Relaxed surfaces of ScSnBIr6 (F-43m)

Miller indices refer to the conventional cell with roughly a = 8.0 Å. A slab's termination, or an adsorbate's site, needn't be the most stable one. Unless it was free, the lattice is the bulk crystal's, which may come from another functional.

A (111) slab (3 B, 18 Ir, 3 Sc and 3 Sn atoms), relaxed in r2SCAN with the first 9 atoms held:
27
Lattice="5.6858 0 0 -2.8429 4.9241 0 0 0 26.5791" pbc="T T F"
Sn 2.843 1.641 12.129
Ir 0 1.693 12.092
Ir -1.377 4.078 12.092
Ir 1.377 4.078 12.092
B 0 0 13.29
Ir 1.466 0.846 14.487
Ir 4.22 0.846 14.487
Ir 2.843 3.231 14.487
Sc 0 3.283 14.45
Sn 0 3.283 7.298
Ir 1.325 0.765 7.579
Ir 4.36 0.765 7.579
Ir 2.843 3.394 7.579
B 2.843 1.641 8.636
Sc 0 0 9.82
Ir -1.364 2.495 9.856
Ir 1.364 2.495 9.856
Ir 0 4.858 9.856
Sn 0 0 16.697
Ir 2.843 0.062 16.734
Ir 1.475 2.431 16.734
Ir 4.211 2.431 16.734
B 0 3.283 17.975
Ir 0 1.512 19.001
Ir -1.533 4.168 19.001
Ir 1.533 4.168 19.001
Sc 2.843 1.641 19.196

A (110) slab (4 B, 24 Ir, 4 Sc and 4 Sn atoms), relaxed in r2SCAN:
36
Lattice="5.6858 0 0 0 8.041 0 0 0 26.1823" pbc="T T F"
Ir 1.413 6.03 7.74
Ir 4.273 6.03 7.74
B 2.843 1.973 8.694
Sc 0 0.018 8.845
Sn 0 3.932 8.787
Ir 2.843 7.995 8.817
Ir 2.843 4.033 8.866
Ir 1.392 2.031 10.208
Ir 4.294 2.031 10.208
Ir 1.471 6.054 10.293
Ir 4.215 6.054 10.293
Ir 0 0.075 11.64
Ir 0 3.968 11.64
Sn 2.843 0.046 11.652
Sc 2.843 4.005 11.661
B 0 6.04 11.736
Ir 1.365 2.006 13.008
Ir 4.321 2.006 13.008
Ir 1.478 6.027 13.174
Ir 4.208 6.027 13.174
B 2.843 2.019 14.446
Sn 0 4.067 14.53
Ir 2.843 4.095 14.542
Sc 0 8.026 14.522
Ir 2.843 7.988 14.542
Ir 1.372 2.034 15.889
Ir 4.314 2.034 15.889
Ir 1.451 6.051 15.974
Ir 4.235 6.051 15.974
Ir 0 0.013 17.316
Sc 2.843 4.039 17.338
Ir 0 3.975 17.366
Sn 2.843 7.952 17.396
B 0 5.994 17.488
Ir 1.43 2.01 18.443
Ir 4.256 2.01 18.443

A (331) slab (6 B, 36 Ir, 6 Sc and 6 Sn atoms), relaxed in r2SCAN with the first 18 atoms held:
54
Lattice="5.6858 0 0 2.8429 12.392 0 0 0 25.075" pbc="T T F"
Ir 5.686 0.714 11.139
Sn 2.843 0.652 11.154
Ir 4.22 6.858 11.197
Ir 7.152 6.858 11.197
B 2.843 11.088 11.615
Ir 1.377 2.925 12.033
Ir 4.309 2.925 12.033
Ir 2.843 9.069 12.091
Sc 5.686 9.131 12.076
Sn 5.686 5.218 12.999
Ir 2.843 5.279 12.984
Ir 4.309 11.424 13.042
Ir 7.063 11.424 13.042
B 2.843 3.261 13.46
Ir 2.843 1.243 13.936
Sc 5.686 1.304 13.921
Ir 4.22 7.49 13.878
Ir 7.152 7.49 13.878
Sn 5.686 3.985 7.464
Ir 2.843 3.892 7.628
Ir 4.259 10.219 7.721
Ir 7.113 10.219 7.721
B 2.843 1.856 7.845
Sc 5.686 0.017 8.41
Ir 1.507 6.073 8.423
Ir 4.179 6.073 8.423
Ir 5.686 12.34 8.442
Sn 2.843 8.336 9.12
Ir 1.377 2.264 9.315
Ir 4.309 2.264 9.315
Ir 5.687 8.564 9.319
B 5.686 6.544 9.742
Sc 2.843 4.544 10.228
Ir 4.312 10.741 10.245
Ir 7.06 10.741 10.244
Ir 5.686 4.487 10.269
Ir 1.367 3.608 14.83
Ir 4.319 3.608 14.829
Sn 2.843 9.788 14.75
Ir 5.686 9.863 14.862
B 5.686 7.782 15.353
Ir 5.685 5.78 15.818
Sc 2.843 5.894 15.808
Ir 4.317 12.136 15.774
Ir 7.055 12.135 15.774
Ir 5.685 1.985 16.646
Sn 2.843 1.911 16.743
Ir 4.185 8.22 16.675
Ir 7.187 8.22 16.675
B 5.686 0.016 17.247
Ir 2.843 10.381 17.321
Ir 1.423 4.152 17.353
Ir 4.262 4.151 17.353
Sc 5.686 10.36 17.528

A (311) slab (5 B, 30 Ir, 5 Sc and 5 Sn atoms), relaxed in r2SCAN with the first 17 atoms held:
45
Lattice="5.6858 0 0 -2.8429 9.4289 0 0 0 25.8481" pbc="T T F"
Ir 2.843 6.884 11.049
Ir 1.377 2.183 11.125
Ir 4.309 2.183 11.125
Sn 0 6.857 11.106
Sc 0 0 12.318
Ir -1.377 4.674 12.299
Ir 1.377 4.674 12.299
Ir 0 9.402 12.375
B 2.843 6 12.924
Ir 0 2.598 13.473
Sn 2.843 2.572 13.53
Ir -1.377 7.326 13.549
Ir 1.377 7.326 13.549
Ir 1.466 0.388 14.723
Ir 4.22 0.388 14.723
Sc 0 5.143 14.742
Ir 2.843 5.116 14.8
Sn 0 1.597 7.636
Sc 0 8.62 7.612
Ir 1.548 3.816 7.668
Ir 4.138 3.816 7.668
Ir 2.843 8.41 7.74
B 0 5.184 7.909
Ir 2.843 1.721 8.622
Ir -1.433 6.447 8.712
Ir 1.433 6.447 8.712
Ir 0 4.23 9.945
Sc 2.843 4.286 9.949
Ir -1.468 8.969 9.909
Ir 1.468 8.969 9.909
B 2.843 0.878 10.488
B 0 1.705 15.364
Ir 0 7.723 15.906
Sn 2.843 7.662 15.873
Ir 1.47 3.036 15.951
Ir 4.215 3.036 15.951
Ir -1.409 5.517 17.123
Ir 1.409 5.517 17.123
Ir 0 0.867 17.249
Sc 2.843 0.863 17.286
B 0 6.806 17.931
Ir -1.513 8.199 18.15
Ir 1.513 8.199 18.15
Ir 2.843 3.585 18.16
Sn 0 3.341 18.382
